Relaxed structures: P-4m2 InGaAs2(100) [zincblende (110)] on I-42d CdGeAs2(110)

2 cells of InGaAs2(100) on 1 of CdGeAs2(110), with [01-1] along [1-11]; the film is strained by +2.1% and −5.0% in the plane and +1.8% along its normal. The learned potential PET-MAD placed the film on the substrate, for up to three pairs of terminations. DFT then relaxed up to 6 Å on each side of the interface, with the rest of the substrate held and the rest of the film rigid, and the same atoms of each slab alone.

The interface (46 As, 11 Cd, 12 Ga, 11 Ge and 12 In atoms), relaxed in r2SCAN+rVV10:
92
Lattice="7.0349 0 0 -1.9855 6.7489 0 0 0 60.48" pbc="T T F"
As 2.595 6.119 6.81
As -0.196 2.528 7.23
Ge 6.551 0.163 7.736
Cd 2.204 3.675 7.684
As -0.9 5.865 9.233
Ge 6.009 3.418 9.341
Cd 1.619 6.717 9.253
As 3.709 2.598 9.53
As 0.17 2.644 11.354
Cd 0.008 0.012 11.49
Ge 2.498 3.364 11.489
As 2.589 5.811 11.572
As 3.58 2.434 13.461
Ge 3.517 0 13.582
Cd -0.993 3.374 13.582
As -0.786 6.002 13.703
As 2.732 6.002 15.568
Ge 0 0 15.689
Cd 2.525 3.374 15.689
As 0.062 2.434 15.81
As -0.93 5.809 17.675
Cd 3.517 0 17.796
Ge -0.993 3.374 17.796
As 3.725 2.628 17.917
As 0.207 2.628 19.783
Cd 0 0 19.904
Ge 2.525 3.374 19.904
As 2.587 5.809 20.024
As 3.58 2.434 21.89
Ge 3.517 0 22.011
Cd -0.993 3.374 22.011
As -0.786 6.002 22.131
As 2.728 5.998 23.988
Ge 7.024 0.002 24.097
Cd 2.507 3.375 24.106
As 0.043 2.437 24.282
As -0.902 5.812 26.043
Cd 1.554 6.742 26.219
As 3.685 2.624 26.345
Ge 6.004 3.388 26.269
Cd 5.01 6.721 28.205
As 0.186 2.613 28.294
Ge 2.54 3.452 28.334
As 2.578 5.844 28.434
As 3.708 2.45 30.252
Ga -0.991 3.464 30.341
As -0.827 5.892 30.337
Ga 1.469 6.674 30.419
As -0.011 2.607 32.44
In 2.479 3.398 32.395
In 7.006 0.005 32.45
As 2.539 6.001 32.511
As 3.692 2.489 34.525
Ga 5.999 3.397 34.548
Ga 3.466 0.025 34.576
As -0.806 5.855 34.564
In 6.984 0.017 36.655
As -0.001 2.615 36.652
In 2.474 3.391 36.655
As 2.524 5.99 36.652
Ga 3.48 0.032 38.754
As 3.707 2.495 38.757
Ga 6.005 3.406 38.754
As -0.804 5.87 38.757
In 6.984 0.017 40.86
As -0.001 2.615 40.857
In 2.474 3.391 40.86
As 2.524 5.99 40.857
Ga 3.48 0.032 42.959
As 3.707 2.495 42.962
Ga 6.005 3.406 42.959
As -0.804 5.87 42.962
In 6.984 0.017 45.065
As -0.001 2.615 45.062
In 2.474 3.391 45.065
As 2.524 5.99 45.062
Ga 3.48 0.032 47.164
As 3.707 2.495 47.167
Ga 6.005 3.406 47.164
As -0.804 5.87 47.167
In 6.985 0.036 49.254
As -0.012 2.64 49.275
In 2.475 3.41 49.254
As 2.513 6.015 49.275
Ga 3.491 0.023 51.425
As 3.707 2.492 51.374
Ga 6.016 3.397 51.425
As -0.803 5.867 51.374
In 6.656 0.28 53.066
In 2.146 3.655 53.066
As -0.211 2.788 53.679
As 2.314 6.162 53.679

The strained slab of P-4m2 InGaAs2(100) [zincblende (110)] alone (24 As, 12 Ga and 12 In atoms), relaxed in r2SCAN+rVV10:
48
Lattice="7.0349 0 0 -1.9855 6.7489 0 0 0 38.4" pbc="T T F"
As 3.569 2.579 7.368
As -0.942 5.954 7.368
Ga 3.146 0.264 8.151
Ga 5.67 3.638 8.151
In 7.01 0.006 9.66
In 2.499 3.381 9.66
As 0.008 2.613 9.875
As 2.533 5.987 9.875
Ga 3.453 0.037 11.948
As 3.67 2.505 11.862
Ga 5.978 3.411 11.948
As -0.84 5.88 11.862
In 6.982 0.017 14.011
As -0.003 2.616 14.008
In 2.472 3.392 14.011
As 2.522 5.991 14.008
Ga 3.478 0.033 16.111
As 3.704 2.496 16.113
Ga 6.002 3.408 16.111
As -0.806 5.871 16.113
In 6.982 0.017 18.216
As -0.003 2.616 18.213
In 2.472 3.392 18.216
As 2.522 5.991 18.213
Ga 3.478 0.033 20.316
As 3.704 2.496 20.319
Ga 6.002 3.408 20.316
As -0.806 5.871 20.319
In 6.982 0.017 22.422
As -0.003 2.616 22.419
In 2.472 3.392 22.422
As 2.522 5.991 22.419
Ga 3.478 0.033 24.521
As 3.704 2.496 24.524
Ga 6.002 3.408 24.521
As -0.806 5.871 24.524
In 6.983 0.037 26.61
As -0.014 2.642 26.631
In 2.473 3.411 26.61
As 2.511 6.016 26.631
As 3.705 2.493 28.731
As -0.805 5.868 28.731
Ga 3.489 0.024 28.781
Ga 6.014 3.398 28.781
In 6.654 0.281 30.422
In 2.144 3.656 30.422
As -0.213 2.789 31.035
As 2.312 6.163 31.035

The interface (46 As, 11 Cd, 12 Ga, 11 Ge and 12 In atoms), relaxed in r2SCAN+rVV10:
92
Lattice="7.0349 0 0 -1.9855 6.7489 0 0 0 60.48" pbc="T T F"
As 2.595 6.119 6.678
As -0.196 2.528 7.097
Ge 6.551 0.163 7.604
Cd 2.204 3.675 7.552
As -0.9 5.865 9.1
Cd 1.619 6.717 9.12
Ge 6.009 3.418 9.209
As 3.709 2.598 9.397
As 0.17 2.644 11.221
Cd 0.008 0.012 11.358
Ge 2.498 3.364 11.357
As 2.589 5.811 11.439
As 3.58 2.434 13.329
Ge 3.517 0 13.45
Cd -0.993 3.374 13.45
As -0.786 6.002 13.57
As 2.732 6.002 15.436
Ge 0 0 15.557
Cd 2.525 3.374 15.557
As 0.062 2.434 15.678
As -0.93 5.809 17.543
Cd 3.517 0 17.664
Ge -0.993 3.374 17.664
As 3.725 2.628 17.785
As 0.207 2.628 19.65
Cd 0 0 19.771
Ge 2.525 3.374 19.771
As 2.587 5.809 19.892
As 3.58 2.434 21.757
Ge 3.517 0 21.878
Cd -0.993 3.374 21.878
As -0.786 6.002 21.999
As 2.747 5.97 23.823
Ge 7.028 0.002 23.976
Cd 2.539 3.341 24.023
As 0.056 2.438 24.122
As -0.927 5.822 25.953
Cd 1.523 6.741 25.983
Ge 6.022 3.392 26.1
As 3.72 2.602 26.283
As 0.224 2.604 28.076
Ge 2.538 3.48 28.241
As 2.559 5.854 28.177
Cd 5.01 6.706 28.172
As 3.539 2.596 30.325
In -0.996 3.459 30.278
In 1.474 6.711 30.352
As -0.992 6.023 30.462
As 0.181 2.473 32.4
Ga 2.474 3.414 32.442
Ga 7.017 0.009 32.519
As 2.733 5.87 32.461
As 3.52 2.626 34.539
In 6.011 3.391 34.527
In 3.478 0.026 34.552
As -0.977 5.989 34.597
Ga 6.996 0.031 36.654
As 0.188 2.494 36.657
Ga 2.486 3.405 36.654
As 2.713 5.868 36.657
In 3.466 0.015 38.76
As 3.515 2.614 38.757
In 5.99 3.39 38.76
As -0.995 5.989 38.757
Ga 6.996 0.031 40.859
As 0.188 2.494 40.862
Ga 2.486 3.405 40.859
As 2.713 5.868 40.862
In 3.466 0.015 42.965
As 3.515 2.614 42.962
In 5.99 3.39 42.965
As -0.995 5.989 42.962
Ga 6.996 0.031 45.065
As 0.188 2.494 45.067
Ga 2.486 3.405 45.065
As 2.713 5.868 45.067
In 3.466 0.015 47.17
As 3.515 2.614 47.167
In 5.99 3.39 47.17
As -0.995 5.989 47.167
Ga 6.973 0.033 49.234
Ga 2.463 3.407 49.234
As 0.153 2.504 49.309
As 2.678 5.879 49.309
As 3.525 2.612 51.308
As -0.985 5.986 51.308
In 3.494 0.003 51.518
In 6.019 3.378 51.518
Ga 6.666 0.255 53.036
Ga 2.156 3.63 53.036
As 0.049 2.577 53.814
As 2.574 5.951 53.814

The strained slab of P-4m2 InGaAs2(100) [zincblende (110)] alone (24 As, 12 Ga and 12 In atoms), relaxed in r2SCAN+rVV10:
48
Lattice="7.0349 0 0 -1.9855 6.7489 0 0 0 38.4" pbc="T T F"
As 3.305 2.779 7.368
As -1.205 6.153 7.368
In 3.138 0.272 7.972
In 5.663 3.646 7.971
Ga 7.006 0.011 9.614
Ga 2.496 3.386 9.614
As 0.182 2.486 9.671
As 2.707 5.86 9.671
In 3.459 0.032 11.788
As 3.494 2.638 11.766
In 5.984 3.406 11.788
As -1.016 6.012 11.766
Ga 6.989 0.027 13.876
As 0.181 2.491 13.879
Ga 2.479 3.402 13.876
As 2.705 5.865 13.879
In 3.458 0.012 15.982
As 3.508 2.611 15.979
In 5.983 3.386 15.982
As -1.002 5.985 15.979
Ga 6.989 0.027 18.081
As 0.181 2.491 18.084
Ga 2.479 3.402 18.081
As 2.705 5.865 18.084
In 3.458 0.012 20.187
As 3.508 2.611 20.184
In 5.983 3.386 20.187
As -1.002 5.985 20.184
Ga 6.989 0.027 22.286
As 0.181 2.491 22.289
Ga 2.479 3.402 22.286
As 2.705 5.865 22.289
In 3.458 0.012 24.392
As 3.508 2.611 24.389
In 5.983 3.386 24.392
As -1.002 5.985 24.389
Ga 6.966 0.03 26.456
As 0.146 2.501 26.531
Ga 2.456 3.404 26.456
As 2.671 5.875 26.531
As 3.518 2.609 28.53
As -0.992 5.983 28.53
In 3.487 0 28.74
In 6.011 3.375 28.74
Ga 6.659 0.252 30.258
Ga 2.148 3.627 30.258
As 0.042 2.573 31.036
As 2.567 5.948 31.036
